Relaxed structures: Sr3BeN2O

In Sr3BeN2O, one Be atom in 4 was replaced by Li, Mg or Ga. All runs used one cell of 28 atoms, in which the atoms and the lattice relaxed.

Sr3BeN2O (P4/mmm), relaxed in r2SCAN (our DFT code):
{"group": "P4/mmm", "cell": {"a": 3.771, "c": 8.46}, "sites": [["Be", "1b", 0, 0, 0.5], ["N", "2g", 0, 0, 0.3178], ["O", "1c", 0.5, 0.5, 0], ["Sr", "1a", 0, 0, 0], ["Sr", "2h", 0.5, 0.5, 0.2904]]}

Sr3BeN2O (P4/mmm), relaxed in MS1 (VASP):
{"group": "P4/mmm", "cell": {"a": 3.794, "c": 8.484}, "sites": [["Be", "1b", 0, 0, 0.5], ["N", "2g", 0, 0, 0.3185], ["O", "1c", 0.5, 0.5, 0], ["Sr", "1a", 0, 0, 0], ["Sr", "2h", 0.5, 0.5, 0.2908]]}

Sr3BeN2O (P4/mmm), relaxed in r2SCAN+rVV10 (our DFT code):
{"group": "P4/mmm", "cell": {"a": 3.757, "c": 8.435}, "sites": [["Be", "1b", 0, 0, 0.5], ["N", "2g", 0, 0, 0.3174], ["O", "1c", 0.5, 0.5, 0], ["Sr", "1a", 0, 0, 0], ["Sr", "2h", 0.5, 0.5, 0.2905]]}

Li substituting for Be in Sr3BeN2O (P4/mmm), 1 in 4, spin-polarized, relaxed in r2SCAN (our DFT code):
{"group": "I4/mmm", "cell": {"a": 7.498, "c": 17.357}, "sites": [["Be", "2b", 0, 0, 0.5], ["Be", "4c", 0, 0.5, 0], ["Li", "2a", 0, 0, 0], ["N", "4e", 0, 0, 0.1061], ["N", "4e", 0, 0, 0.4111], ["N", "8g", 0, 0.5, 0.0891], ["O", "8f", 0.25, 0.25, 0.25], ["Sr", "4d", 0, 0.5, 0.25], ["Sr", "4e", 0, 0, 0.252], ["Sr", "16m", 0.2479, 0.2479, 0.107]]}

Li substituting for Be in Sr3BeN2O (P4/mmm), 1 in 4, spin-polarized, relaxed in PBEsol (VASP):
{"group": "I4/mmm", "cell": {"a": 7.446, "c": 17.279}, "sites": [["Be", "2b", 0, 0, 0.5], ["Be", "4c", 0, 0.5, 0], ["Li", "2a", 0, 0, 0], ["N", "4e", 0, 0, 0.1067], ["N", "4e", 0, 0, 0.4104], ["N", "8g", 0, 0.5, 0.0899], ["O", "8f", 0.25, 0.25, 0.25], ["Sr", "4d", 0, 0.5, 0.25], ["Sr", "4e", 0, 0, 0.2521], ["Sr", "16m", 0.2479, 0.2479, 0.1071]]}

Li substituting for Be in Sr3BeN2O (P4/mmm), 1 in 4, spin-polarized, relaxed in MS1 (VASP):
{"group": "I4/mmm", "cell": {"a": 7.546, "c": 17.397}, "sites": [["Be", "2b", 0, 0, 0.5], ["Be", "4c", 0, 0.5, 0], ["Li", "2a", 0, 0, 0], ["N", "4e", 0, 0, 0.1055], ["N", "4e", 0, 0, 0.4114], ["N", "8g", 0, 0.5, 0.0888], ["O", "8f", 0.25, 0.25, 0.25], ["Sr", "4d", 0, 0.5, 0.25], ["Sr", "4e", 0, 0, 0.2517], ["Sr", "16m", 0.2479, 0.2479, 0.1067]]}

Li substituting for Be in Sr3BeN2O (P4/mmm), 1 in 4, spin-polarized, relaxed in r2SCAN+rVV10 (our DFT code):
{"group": "I4/mmm", "cell": {"a": 7.47, "c": 17.296}, "sites": [["Be", "2b", 0, 0, 0.5], ["Be", "4c", 0, 0.5, 0], ["Li", "2a", 0, 0, 0], ["N", "4e", 0, 0, 0.1062], ["N", "4e", 0, 0, 0.4109], ["N", "8g", 0, 0.5, 0.0894], ["O", "8f", 0.25, 0.25, 0.25], ["Sr", "4d", 0, 0.5, 0.25], ["Sr", "4e", 0, 0, 0.2522], ["Sr", "16m", 0.2479, 0.2479, 0.107]]}

Mg substituting for Be in Sr3BeN2O (P4/mmm), 1 in 4, relaxed in r2SCAN (our DFT code):
{"group": "I4/mmm", "cell": {"a": 7.539, "c": 17.476}, "sites": [["Be", "2b", 0, 0, 0.5], ["Be", "4c", 0, 0.5, 0], ["Mg", "2a", 0, 0, 0], ["N", "4e", 0, 0, 0.1089], ["N", "4e", 0, 0, 0.4111], ["N", "8g", 0, 0.5, 0.089], ["O", "8f", 0.25, 0.25, 0.25], ["Sr", "4d", 0, 0.5, 0.25], ["Sr", "4e", 0, 0, 0.2506], ["Sr", "16m", 0.2471, 0.2471, 0.3913]]}

Mg substituting for Be in Sr3BeN2O (P4/mmm), 1 in 4, relaxed in PBEsol (VASP):
{"group": "I4/mmm", "cell": {"a": 7.486, "c": 17.401}, "sites": [["Be", "2b", 0, 0, 0.5], ["Be", "4c", 0, 0.5, 0], ["Mg", "2a", 0, 0, 0], ["N", "4e", 0, 0, 0.1099], ["N", "4e", 0, 0, 0.4104], ["N", "8g", 0, 0.5, 0.0897], ["O", "8f", 0.25, 0.25, 0.25], ["Sr", "4d", 0, 0.5, 0.25], ["Sr", "4e", 0, 0, 0.2511], ["Sr", "16m", 0.2473, 0.2473, 0.3913]]}

Mg substituting for Be in Sr3BeN2O (P4/mmm), 1 in 4, relaxed in MS1 (VASP):
{"group": "I4/mmm", "cell": {"a": 7.585, "c": 17.528}, "sites": [["Be", "2b", 0, 0, 0.5], ["Be", "4c", 0, 0.5, 0], ["Mg", "2a", 0, 0, 0], ["N", "4e", 0, 0, 0.109], ["N", "4e", 0, 0, 0.4115], ["N", "8g", 0, 0.5, 0.0887], ["O", "8f", 0.25, 0.25, 0.25], ["Sr", "4d", 0, 0.5, 0.25], ["Sr", "4e", 0, 0, 0.2506], ["Sr", "16m", 0.2471, 0.2471, 0.3917]]}

Mg substituting for Be in Sr3BeN2O (P4/mmm), 1 in 4, relaxed in r2SCAN+rVV10 (our DFT code):
{"group": "I4/mmm", "cell": {"a": 7.51, "c": 17.421}, "sites": [["Be", "2b", 0, 0, 0.5], ["Be", "4c", 0, 0.5, 0], ["Mg", "2a", 0, 0, 0], ["N", "4e", 0, 0, 0.1092], ["N", "4e", 0, 0, 0.4109], ["N", "8g", 0, 0.5, 0.0893], ["O", "8f", 0.25, 0.25, 0.25], ["Sr", "4d", 0, 0.5, 0.25], ["Sr", "4e", 0, 0, 0.2511], ["Sr", "16m", 0.2472, 0.2472, 0.3913]]}

Ga substituting for Be in Sr3BeN2O (P4/mmm), 1 in 4, spin-polarized, relaxed in r2SCAN (our DFT code):
{"group": "I4/mmm", "cell": {"a": 7.565, "c": 17.176}, "sites": [["Be", "2b", 0, 0, 0.5], ["Be", "4c", 0, 0.5, 0], ["Ga", "2a", 0, 0, 0], ["N", "4e", 0, 0, 0.1043], ["N", "4e", 0, 0, 0.4099], ["N", "8g", 0, 0.5, 0.0907], ["O", "8f", 0.25, 0.25, 0.25], ["Sr", "4d", 0, 0.5, 0.25], ["Sr", "4e", 0, 0, 0.2509], ["Sr", "16m", 0.2462, 0.2462, 0.3935]]}

Ga substituting for Be in Sr3BeN2O (P4/mmm), 1 in 4, spin-polarized, relaxed in PBEsol (VASP):
{"group": "I4/mmm", "cell": {"a": 7.512, "c": 17.087}, "sites": [["Be", "2b", 0, 0, 0.5], ["Be", "4c", 0, 0.5, 0], ["Ga", "2a", 0, 0, 0], ["N", "4e", 0, 0, 0.1043], ["N", "4e", 0, 0, 0.4091], ["N", "8g", 0, 0.5, 0.0915], ["O", "8f", 0.25, 0.25, 0.25], ["Sr", "4d", 0, 0.5, 0.25], ["Sr", "4e", 0, 0, 0.2509], ["Sr", "16m", 0.2459, 0.2459, 0.3935]]}

Ga substituting for Be in Sr3BeN2O (P4/mmm), 1 in 4, spin-polarized, relaxed in MS1 (VASP):
{"group": "I4/mmm", "cell": {"a": 7.611, "c": 17.234}, "sites": [["Be", "2b", 0, 0, 0.5], ["Be", "4c", 0, 0.5, 0], ["Ga", "2a", 0, 0, 0], ["N", "4e", 0, 0, 0.1046], ["N", "4e", 0, 0, 0.4103], ["N", "8g", 0, 0.5, 0.0903], ["O", "8f", 0.25, 0.25, 0.25], ["Sr", "4d", 0, 0.5, 0.25], ["Sr", "4e", 0, 0, 0.2512], ["Sr", "16m", 0.2463, 0.2463, 0.3938]]}

Ga substituting for Be in Sr3BeN2O (P4/mmm), 1 in 4, spin-polarized, relaxed in r2SCAN+rVV10 (our DFT code):
{"group": "I4/mmm", "cell": {"a": 7.534, "c": 17.126}, "sites": [["Be", "2b", 0, 0, 0.5], ["Be", "4c", 0, 0.5, 0], ["Ga", "2a", 0, 0, 0], ["N", "4e", 0, 0, 0.1045], ["N", "4e", 0, 0, 0.4097], ["N", "8g", 0, 0.5, 0.0909], ["O", "8f", 0.25, 0.25, 0.25], ["Sr", "4d", 0, 0.5, 0.25], ["Sr", "4e", 0, 0, 0.2511], ["Sr", "16m", 0.2463, 0.2463, 0.3936]]}
